Relaxed point defects in TiSn7O16 (Immm)

Each is one defect in a periodic cell, named by the atoms that it adds and removes. Nearby atoms may have rearranged, and its site needn't be the most stable one. Unless it was free, the lattice is the bulk crystal's, which may come from another functional.

Cu in place of one Sn atom (CuO128Sn55Ti8, atomic moments summing to 1 μB), relaxed in r2SCAN:
192
Lattice="0 -13.4153 0 0 -6.7077 -12.6912 13.4004 -6.7077 0" pbc="T T T"
Ti 0.012 -20.12 -12.689
O 2.007 -20.123 -12.657
O 4.693 -20.124 -12.657
Ti 6.691 -20.124 -12.689
O 8.692 -20.124 -12.688
O 12.092 -16.757 -12.69
O 11.41 -13.415 -12.689
O 6.669 -21.4 -11.164
O 0.033 -18.847 -11.163
O 6.669 -18.849 -11.165
O -0.001 -14.693 -11.188
O 6.702 -14.695 -11.188
O -0.001 -12.136 -11.188
O 6.702 -12.138 -11.189
O 0.034 -7.981 -11.162
O 10.05 -22.172 -11.095
Sn 3.351 -20.123 -11.06
Sn 10.044 -20.124 -11.12
O 3.35 -18.079 -11.092
O 10.051 -18.075 -11.095
Sn 0.004 -16.767 -11.112
Sn 6.698 -16.769 -11.112
O 3.351 -15.468 -11.092
O 10.051 -15.464 -11.095
Sn 3.351 -13.416 -11.13
Sn 10.058 -13.416 -11.12
O 3.35 -11.363 -11.091
O 10.051 -11.367 -11.095
Sn 0.004 -10.061 -11.111
Sn 6.697 -10.065 -11.112
O 3.35 -8.752 -11.091
Sn 13.396 -20.122 -9.554
Sn 6.706 -13.416 -9.554
O 12.096 -23.472 -9.521
Sn 6.675 -20.125 -9.533
O 8.733 -20.124 -9.524
O 11.347 -20.123 -9.519
O 1.302 -16.765 -9.518
Sn 3.35 -16.786 -9.483
O 5.399 -16.767 -9.518
O 8.005 -16.765 -9.521
Sn 10.051 -16.77 -9.486
O 12.096 -16.773 -9.52
O 2.045 -13.416 -9.525
O 4.656 -13.416 -9.525
O 8.755 -13.416 -9.519
O 11.368 -13.414 -9.524
O 1.302 -10.064 -9.517
O 5.399 -10.065 -9.518
O 8.005 -10.067 -9.521
Sn 10.051 -10.062 -9.486
Sn 3.351 -10.045 -9.482
Sn 0.026 -6.706 -9.531
O 4.6 -20.125 -9.407
O 2.104 -6.709 -9.404
O 10.047 -22.198 -7.854
O 13.396 -21.425 -7.946
Sn 10.035 -20.124 -7.924
O 6.726 -18.812 -7.946
O 13.396 -18.82 -7.946
O 10.047 -18.049 -7.854
Sn -0.001 -16.763 -7.916
Sn 6.702 -16.766 -7.916
O 3.35 -15.493 -7.862
O 10.053 -15.49 -7.854
O 6.706 -14.719 -7.946
O 13.375 -14.727 -7.946
Sn 3.351 -13.415 -7.924
Sn 10.067 -13.414 -7.924
O 6.706 -12.113 -7.947
O 13.375 -12.101 -7.946
O 3.351 -11.339 -7.861
O 10.054 -11.34 -7.854
Sn -0.001 -10.065 -7.915
Sn 6.702 -10.067 -7.916
O 6.726 -8.022 -7.947
Cu 3.351 -6.707 -7.923
O 3.35 -18.049 -7.846
O 3.351 -8.782 -7.845
O 2.095 -6.706 -6.464
O 4.604 -6.706 -6.466
Ti 3.35 -16.811 -6.372
Ti 3.351 -10.019 -6.372
Sn 0.025 -6.707 -6.37
Sn 6.676 -6.709 -6.37
O 8.724 -20.124 -6.343
O 11.355 -20.123 -6.348
Sn 13.397 -20.122 -6.346
O 1.342 -16.769 -6.348
O 5.358 -16.77 -6.349
O 8.052 -16.765 -6.344
Ti 10.05 -16.769 -6.347
O 12.049 -16.773 -6.343
O 2.037 -13.416 -6.346
O 4.664 -13.416 -6.347
Sn 6.704 -13.416 -6.346
O 8.746 -13.415 -6.348
O 11.377 -13.415 -6.343
O 1.343 -10.06 -6.348
O 5.359 -10.062 -6.348
O 8.052 -10.066 -6.344
Ti 10.051 -10.061 -6.347
O 12.05 -10.056 -6.343
Sn 10.045 -20.123 -4.771
O 6.661 -18.824 -4.77
O 10.048 -18.049 -4.836
Sn 6.696 -16.765 -4.781
O 3.35 -15.49 -4.839
O 10.053 -15.489 -4.836
Sn 3.351 -13.415 -4.763
Sn 10.056 -13.415 -4.772
O 3.351 -11.341 -4.839
O 10.054 -11.342 -4.836
Sn 0.005 -10.065 -4.78
Sn 6.696 -10.067 -4.78
O 3.351 -8.775 -4.841
O 10.047 -8.782 -4.836
O 0.038 -8.007 -4.768
O 6.661 -8.009 -4.769
Sn 3.35 -6.708 -4.829
O 0.039 -5.406 -4.769
O 3.351 -4.64 -4.841
Sn 0.005 -3.348 -4.78
O 13.397 -21.425 -4.744
O 13.397 -18.82 -4.744
O 6.704 -14.719 -4.744
O 6.704 -12.114 -4.745
O 11.352 -20.122 -3.169
Sn 3.35 -16.759 -3.215
O 5.398 -16.77 -3.175
O 8.001 -16.778 -3.178
Sn 10.05 -16.769 -3.208
O 12.1 -16.762 -3.177
O 2.047 -13.416 -3.156
O 4.654 -13.415 -3.156
O 8.75 -13.416 -3.169
O 11.362 -13.414 -3.177
O 1.303 -10.061 -3.175
Sn 3.351 -10.071 -3.215
O 5.399 -10.063 -3.175
O 8.002 -10.055 -3.177
Sn 10.05 -10.062 -3.207
O 12.1 -10.069 -3.177
Sn 0.009 -6.707 -3.151
O 2.053 -6.707 -3.208
O 4.647 -6.707 -3.208
Sn 6.691 -6.709 -3.152
O 8.738 -6.708 -3.177
O 1.303 -3.353 -3.175
Sn 0.001 -13.414 -3.138
Sn 6.699 -13.416 -3.138
O 10.049 -18.074 -1.599
Sn 6.698 -16.773 -1.58
O 3.35 -15.462 -1.593
O 10.051 -15.464 -1.599
Sn 10.052 -13.415 -1.57
O 3.35 -11.368 -1.593
O 10.052 -11.366 -1.599
Sn 0.003 -10.057 -1.579
Sn 6.699 -10.06 -1.579
O 3.351 -8.757 -1.61
O 10.05 -8.757 -1.599
Sn 3.35 -6.707 -1.596
Sn 10.049 -6.708 -1.57
O 3.35 -4.658 -1.609
Sn 0.003 -3.355 -1.579
O 6.693 -14.696 -1.501
Sn 3.35 -13.415 -1.547
O 0.009 -12.135 -1.501
O 6.692 -12.137 -1.501
O 0.002 -7.984 -1.516
O 6.7 -7.986 -1.517
O 0.001 -5.429 -1.517
O 6.699 -5.431 -1.517
O 0.009 -1.278 -1.5
O 8.009 -16.759 0
Sn 10.051 -16.769 0
O 12.092 -16.78 0.001
O 11.397 -13.415 -0.001
O 1.312 -10.057 -0.001
Sn 3.351 -10.057 -0.002
O 5.389 -10.059 -0.001
O 8.01 -10.073 0.001
Sn 10.051 -10.062 0.001
Ti 0.002 -6.706 -0.004
O 2.002 -6.707 -0.014
O 4.698 -6.708 -0.014
Ti 6.699 -6.709 -0.005
O 8.705 -6.708 -0.001
O 1.312 -3.356 0
Sn 3.35 -3.358 -0.002
O 5.388 -3.358 -0.001

Cr in place of one Sn atom (CrO64Sn27Ti4, charge +2), loosely relaxed in r2SCAN:
96
Lattice="-6.7002 6.7077 0 6.7002 6.7077 0 0 0 -12.6912" pbc="T T T"
O -1.294 3.269 -12.664
O 1.295 3.269 -12.664
Sn -3.35 3.352 -12.681
O -4.768 6.711 -12.656
O -2.024 6.706 -12.678
O 2.026 6.706 -12.678
O 4.769 6.711 -12.656
Sn -3.349 10.059 -12.68
O -1.294 10.138 -12.66
O 1.295 10.139 -12.66
O 0 5.445 -11.181
O 0.001 7.95 -11.172
Sn 0 3.41 -11.09
O -3.366 4.662 -11.085
O 3.366 4.661 -11.085
Sn -3.377 6.707 -11.111
Sn 3.378 6.707 -11.111
O -3.362 8.751 -11.084
O 3.361 8.752 -11.084
Sn 0 9.977 -11.092
O 0 1.217 -10.864
O 0 12.171 -10.825
Cr 0 13.4 -9.641
Sn -3.348 3.352 -9.478
O -1.305 3.383 -9.523
O 1.306 3.381 -9.522
Sn 3.35 3.354 -9.479
O -4.782 6.706 -9.526
O -2.088 6.704 -9.516
Sn 0 6.689 -9.527
O 2.088 6.703 -9.516
O 4.78 6.707 -9.527
O -1.304 10.028 -9.522
O 1.305 10.03 -9.522
O 0.001 1.224 -8.13
O 0.001 12.202 -8.144
O 0 8.011 -7.951
Sn -0.001 3.325 -7.929
O -3.372 4.636 -7.863
O 3.372 4.637 -7.863
O 0 5.387 -7.943
Sn -3.376 6.707 -7.922
Sn 3.378 6.707 -7.921
O -3.371 8.777 -7.863
O 3.371 8.777 -7.863
Sn 0 10.072 -7.929
Sn -0.001 0.015 -6.424
O -1.344 3.317 -6.366
O 1.344 3.317 -6.366
O -4.681 6.706 -6.361
O -2.047 6.707 -6.355
Sn 0 6.704 -6.35
O 2.047 6.707 -6.356
O 4.681 6.706 -6.36
O -1.342 10.096 -6.371
O 1.342 10.097 -6.372
Ti -3.347 3.354 -6.347
Ti 3.348 3.353 -6.347
O 0 1.308 -4.801
Sn 0 3.356 -4.783
O -3.341 4.63 -4.839
O 3.34 4.63 -4.839
Sn -3.344 6.707 -4.774
Sn 3.344 6.707 -4.775
O 0 8.019 -4.753
O -3.339 8.784 -4.839
O 3.338 8.784 -4.838
Sn 0 10.064 -4.787
O 0 12.112 -4.814
O 0 5.4 -4.748
O -1.299 3.336 -3.164
O 1.3 3.336 -3.164
Sn 3.352 3.354 -3.202
O -4.661 6.706 -3.17
O -2.048 6.707 -3.167
Sn 0 6.715 -3.153
O 2.047 6.707 -3.167
O 4.661 6.706 -3.169
O -1.297 10.088 -3.165
O 1.298 10.087 -3.165
Sn 3.35 10.06 -3.202
Sn -0.001 13.407 -3.233
Sn 0 3.382 -1.574
O -3.345 4.659 -1.58
O 3.346 4.659 -1.58
Sn -3.348 6.707 -1.569
Sn 3.347 6.707 -1.569
O -3.342 8.755 -1.582
O 3.343 8.755 -1.582
Sn 0 10.045 -1.571
O 0 1.271 -1.539
O 0 5.435 -1.497
O 0 7.986 -1.493
O 0 12.155 -1.524
Ti -0.001 0.026 -0.174
Ti -0.002 6.704 -0.009

Cr in place of one Sn atom (CrO64Sn27Ti4, atomic moments summing to 1.8 μB), relaxed in r2SCAN:
96
Lattice="-6.7002 6.7077 0 6.7002 6.7077 0 0 0 -12.6912" pbc="T T T"
O 0.023 1.28 -11.187
O 3.352 4.609 -11.199
O 0.023 5.425 -11.188
O -0.019 7.987 -11.187
O -3.348 8.805 -11.198
O -0.019 12.134 -11.188
Sn 0.046 3.353 -11.125
O -3.348 4.668 -11.101
Sn -3.348 6.739 -11.137
Sn 3.352 6.674 -11.138
O 3.352 8.746 -11.101
Sn -0.043 10.06 -11.126
Sn -6.697 6.706 -9.556
Sn 0.003 6.705 -9.556
Sn -3.348 3.353 -9.502
O -1.29 3.353 -9.536
O 1.314 3.353 -9.517
O -4.647 6.734 -9.531
O -2.048 6.735 -9.532
O 2.053 6.678 -9.532
O 4.652 6.678 -9.532
Sn -3.347 10.06 -9.535
O -1.309 10.061 -9.517
O 1.294 10.06 -9.537
O -0.008 1.302 -7.949
Sn -0.004 3.352 -7.921
O -3.348 4.633 -7.864
O 3.353 4.623 -7.872
O -0.008 5.403 -7.949
Sn -3.347 6.714 -7.927
Sn 3.353 6.698 -7.927
O 0.014 8.009 -7.949
O -3.348 8.789 -7.872
O 3.352 8.779 -7.864
Sn 0.01 10.06 -7.921
O 0.013 12.111 -7.949
Ti -3.348 3.352 -6.348
O -1.351 3.352 -6.347
O 1.345 3.352 -6.347
Sn -6.697 6.706 -6.347
O -4.658 6.714 -6.347
O -2.036 6.714 -6.347
Sn 0.003 6.706 -6.347
O 2.042 6.699 -6.347
O 4.664 6.699 -6.347
Ti -3.347 10.06 -6.347
O -1.34 10.059 -6.347
O 1.356 10.06 -6.347
Sn -0.004 3.352 -4.774
O -3.347 4.633 -4.831
O 3.353 4.623 -4.823
Sn -3.347 6.714 -4.767
Sn 3.353 6.698 -4.767
O -3.348 8.789 -4.822
O 3.353 8.779 -4.831
Sn 0.01 10.06 -4.773
O -0.008 1.302 -4.745
O -0.009 5.403 -4.745
O 0.014 8.009 -4.745
O 0.014 12.11 -4.745
Sn -3.347 3.352 -3.193
O -1.289 3.353 -3.159
O 1.314 3.353 -3.177
O -4.647 6.735 -3.163
O -2.048 6.735 -3.162
O 2.053 6.678 -3.163
O 4.652 6.678 -3.162
Sn -3.347 10.06 -3.159
O -1.309 10.06 -3.178
O 1.294 10.06 -3.158
Sn -6.698 6.706 -3.138
Sn 0.002 6.706 -3.138
Sn 0.046 3.353 -1.568
O -3.348 4.667 -1.594
Sn -3.348 6.739 -1.557
Sn 3.352 6.674 -1.557
O 3.352 8.746 -1.594
Sn -0.044 10.061 -1.569
O 0.024 1.28 -1.507
O 3.352 4.608 -1.495
O 0.023 5.425 -1.507
O -0.019 7.988 -1.507
O -3.349 8.805 -1.495
O -0.019 12.134 -1.507
Sn -3.348 3.353 -0.002
O -1.272 3.353 -0.001
O 1.435 3.353 -0.001
Cr 3.35 3.354 -0.001
Ti -6.699 6.706 -0.002
O -4.705 6.683 -0.002
O -1.991 6.684 -0.002
Ti 0.001 6.707 -0.002
O 1.995 6.731 -0.002
O 4.71 6.73 -0.002
O -1.431 10.06 -0.002
O 1.275 10.061 -0.002

Cr in place of one Sn atom (CrO64Sn27Ti4, charge -2, atomic moments summing to 1.8 μB), loosely relaxed in r2SCAN:
96
Lattice="-6.7002 6.7077 0 6.7002 6.7077 0 0 0 -12.6912" pbc="T T T"
O -1.313 3.344 -12.688
O 1.312 3.345 -12.689
O -2.021 6.706 -12.681
Ti 0 6.707 -12.681
O 2.022 6.706 -12.68
O -1.313 10.07 -12.688
O 1.312 10.069 -12.689
Ti 0 0 -12.564
O 0.001 5.416 -11.166
O 0.001 7.997 -11.167
O 0.001 1.26 -11.134
Sn -0.001 3.342 -11.105
O -3.357 4.652 -11.096
O 3.357 4.652 -11.096
Sn -3.385 6.706 -11.104
Sn 3.386 6.706 -11.103
O -3.358 8.76 -11.097
O 3.357 8.76 -11.097
Sn 0 10.073 -11.105
O 0 12.154 -11.133
Sn 0 6.707 -9.552
Cr 0 0 -9.54
O -1.306 3.375 -9.519
O 1.306 3.374 -9.52
O -4.701 6.707 -9.531
O -2.059 6.707 -9.52
O 2.059 6.707 -9.519
O 4.701 6.707 -9.531
O -1.307 10.038 -9.52
O 1.306 10.038 -9.521
Sn -3.35 10.059 -9.482
Sn 3.35 10.06 -9.481
O -0.001 1.278 -7.995
O -0.001 12.136 -7.997
Sn -0.001 3.313 -7.921
O -3.36 4.637 -7.869
O 3.358 4.636 -7.87
O 0 5.39 -7.947
Sn -3.396 6.706 -7.944
Sn 3.397 6.706 -7.944
O 0 8.024 -7.946
O -3.36 8.776 -7.869
O 3.358 8.776 -7.868
Sn 0 10.101 -7.922
Ti -3.35 3.353 -6.356
Ti 3.35 3.353 -6.357
Sn -6.7 6.706 -6.389
O -2.046 6.706 -6.365
Sn 0.001 6.706 -6.36
O 2.047 6.706 -6.365
O -1.343 3.344 -6.349
O 1.343 3.344 -6.35
O -4.664 6.706 -6.338
O 4.665 6.706 -6.337
O -1.342 10.07 -6.349
O 1.342 10.07 -6.35
O 0.001 1.295 -4.751
Sn 0.001 3.345 -4.787
O -3.342 4.639 -4.825
O 3.343 4.64 -4.825
O 0.001 5.404 -4.751
Sn -3.341 6.706 -4.773
Sn 3.342 6.706 -4.773
O 0.001 8.009 -4.752
O -3.342 8.773 -4.826
O 3.343 8.772 -4.826
Sn 0 10.067 -4.786
O 0.001 12.118 -4.752
O -1.302 3.351 -3.181
O 1.302 3.351 -3.181
O -4.645 6.707 -3.168
O -2.045 6.707 -3.168
O 2.047 6.707 -3.166
O 4.646 6.707 -3.168
Sn -3.35 10.059 -3.22
O -1.302 10.061 -3.181
O 1.303 10.061 -3.181
Sn 3.35 10.059 -3.219
Sn -6.699 6.706 -3.122
Sn 0.001 6.707 -3.132
Sn 0 3.338 -1.58
O -3.351 4.652 -1.601
O 3.351 4.652 -1.601
Sn -3.35 6.706 -1.564
Sn 3.351 6.706 -1.563
O -3.351 8.76 -1.601
O 3.352 8.76 -1.601
Sn 0 10.075 -1.58
O 0 1.282 -1.51
O 0 5.413 -1.524
O 0 8 -1.523
O 0 12.131 -1.51
Sn 3.35 3.353 0
O -4.703 6.706 0
O 4.703 6.706 0.001
Sn 3.349 10.06 0

Cr in place of one Sn atom (CrO64Sn27Ti4, charge -1, atomic moments summing to 2.7 μB), relaxed in r2SCAN:
96
Lattice="-6.7002 6.7077 0 6.7002 6.7077 0 0 0 -12.6912" pbc="T T T"
O -1.312 3.347 -12.687
O 1.312 3.347 -12.687
O -4.702 6.706 -12.69
O -2.011 6.706 -12.68
Ti 0 6.707 -12.679
O 2.011 6.706 -12.68
O 4.702 6.706 -12.69
O -1.312 10.066 -12.687
O 1.312 10.066 -12.687
Ti 0 -0.001 -12.564
O 0 5.423 -11.182
O 0 7.99 -11.182
O 0 1.256 -11.136
Sn 0 3.332 -11.109
O -3.355 4.655 -11.096
O 3.355 4.655 -11.096
Sn -3.391 6.706 -11.102
Sn 3.391 6.706 -11.103
O -3.355 8.758 -11.096
O 3.355 8.758 -11.096
Sn 0 10.081 -11.109
O 0 12.157 -11.136
Cr 0 -0.001 -9.534
Sn -3.35 3.352 -9.492
O -1.307 3.38 -9.523
O 1.307 3.379 -9.523
O -4.698 6.707 -9.522
O -2.058 6.707 -9.517
Sn 0 6.707 -9.545
O 2.058 6.707 -9.517
O 4.698 6.707 -9.522
O -1.307 10.033 -9.523
O 1.307 10.033 -9.523
Sn -3.35 10.06 -9.492
O 0 1.28 -7.994
O 0 12.134 -7.994
Sn 0 3.311 -7.926
O -3.358 4.628 -7.857
O 3.358 4.628 -7.857
O 0 5.387 -7.946
Sn -3.398 6.707 -7.941
Sn 3.398 6.707 -7.941
O 0 8.026 -7.945
O -3.357 8.786 -7.857
O 3.358 8.786 -7.857
Sn 0 10.102 -7.927
Ti -3.35 3.353 -6.358
Ti 3.35 3.353 -6.358
Sn -6.7 6.707 -6.39
O -2.047 6.706 -6.366
Sn 0 6.706 -6.36
O 2.047 6.707 -6.366
O -1.35 3.345 -6.349
O 1.35 3.345 -6.35
O -4.662 6.707 -6.337
O 4.663 6.706 -6.337
O -1.349 10.069 -6.35
O 1.35 10.069 -6.35
O 0 1.297 -4.755
Sn 0 3.344 -4.782
O -3.342 4.63 -4.839
O 3.342 4.63 -4.839
O 0 5.401 -4.752
Sn -3.34 6.706 -4.776
Sn 3.341 6.706 -4.776
O 0 8.011 -4.752
O -3.342 8.783 -4.84
O 3.342 8.783 -4.84
Sn 0 10.068 -4.781
O 0.001 12.116 -4.755
O -1.303 3.356 -3.178
O 1.303 3.356 -3.178
O -4.641 6.707 -3.178
O -2.045 6.707 -3.17
O 2.045 6.707 -3.17
O 4.642 6.707 -3.178
Sn -3.35 10.06 -3.21
O -1.303 10.056 -3.178
O 1.304 10.056 -3.178
Sn 3.35 10.06 -3.21
Sn 0 6.706 -3.137
Sn 0 13.414 -3.125
Sn 0 3.329 -1.575
O -3.349 4.655 -1.601
O 3.349 4.655 -1.601
Sn -3.355 6.706 -1.563
Sn 3.356 6.706 -1.563
O -3.348 8.758 -1.601
O 3.349 8.758 -1.601
Sn 0 10.084 -1.576
O 0 1.277 -1.508
O 0 5.421 -1.506
O 0 7.992 -1.505
O 0 12.136 -1.509
Sn 3.35 3.352 0
Sn 3.35 10.06 0

Cr in place of one Sn atom (CrO64Sn27Ti4, charge +1, atomic moments summing to 0.9 μB), loosely relaxed in r2SCAN:
96
Lattice="-6.7002 6.7077 0 6.7002 6.7077 0 0 0 -12.6912" pbc="T T T"
O -1.306 3.343 -12.685
Sn -3.345 3.351 -12.687
O 1.317 3.36 -12.682
O -4.69 6.707 -12.666
O -2.005 6.707 -12.665
O 1.999 6.715 -12.682
O 4.708 6.715 -12.684
O 1.316 10.05 -12.684
Sn -3.345 10.06 -12.686
O -1.307 10.067 -12.683
O 0.039 1.27 -11.153
O -0.028 5.431 -11.153
O -0.032 7.978 -11.151
O 0.033 12.138 -11.155
Sn 0.002 3.35 -11.108
O -3.343 4.677 -11.079
O 3.355 4.672 -11.103
Sn -3.35 6.706 -11.078
Sn 3.355 6.734 -11.114
O -3.344 8.748 -11.066
O 3.354 8.781 -11.07
Sn 0.006 10.058 -11.108
O 1.32 3.326 -9.504
Sn -3.346 3.398 -9.464
O -1.294 3.368 -9.511
Sn 3.355 3.391 -9.511
Sn -6.68 6.703 -9.53
Sn -0.005 6.704 -9.531
O 2.054 6.694 -9.508
O 4.659 6.694 -9.509
O -1.311 10.035 -9.503
O 1.303 10.078 -9.511
O -4.574 6.709 -9.353
O -2.12 6.711 -9.344
O -0.012 1.308 -7.94
Sn 0.002 3.353 -7.912
O 0.032 5.396 -7.943
Sn 3.359 6.739 -7.918
Cr -3.341 6.903 -7.92
O 0.022 8.016 -7.94
O -3.348 8.627 -7.905
O 3.353 8.811 -7.851
Sn 0.007 10.062 -7.912
O -0.024 12.104 -7.942
O 3.354 4.585 -7.848
O -3.346 4.705 -7.837
O -4.578 6.726 -6.516
O -2.112 6.726 -6.519
O 1.377 3.342 -6.351
Ti -3.347 3.469 -6.402
Sn -6.681 6.701 -6.365
Sn -0.006 6.7 -6.364
O -1.371 10.049 -6.352
O -1.335 3.376 -6.349
Ti 3.352 3.476 -6.257
O 2.045 6.687 -6.343
O 4.667 6.687 -6.341
O 1.343 10.083 -6.348
O -3.346 8.786 -4.851
O 0.052 1.293 -4.771
Sn -0.002 3.347 -4.78
O -3.346 4.672 -4.845
O 3.354 4.652 -4.815
O -0.041 5.404 -4.769
Sn -3.346 6.725 -4.81
Sn 3.355 6.786 -4.767
O -0.046 8.001 -4.772
O 3.355 8.823 -4.84
Sn 0.008 10.054 -4.78
O 0.048 12.112 -4.769
O -1.292 3.346 -3.174
Sn -3.346 3.357 -3.213
O 1.31 3.365 -3.18
O -4.639 6.719 -3.192
O -2.054 6.719 -3.192
O 2.043 6.709 -3.18
O 4.664 6.708 -3.179
Sn -3.346 10.034 -3.178
O -1.302 10.073 -3.179
O 1.3 10.051 -3.175
Sn -6.686 6.702 -3.146
Sn -0.008 6.703 -3.147
Sn 0.004 3.351 -1.572
O -3.348 4.654 -1.6
O 3.353 4.655 -1.596
Sn -3.347 6.694 -1.564
Sn 3.352 6.707 -1.569
O -3.348 8.744 -1.581
O 3.354 8.756 -1.6
Sn 0.006 10.059 -1.572
O 0.02 1.274 -1.507
O -0.008 5.43 -1.505
O -0.014 7.981 -1.507
O 0.015 12.137 -1.505
Ti -6.691 6.706 0.001
Ti -0.006 6.706 0
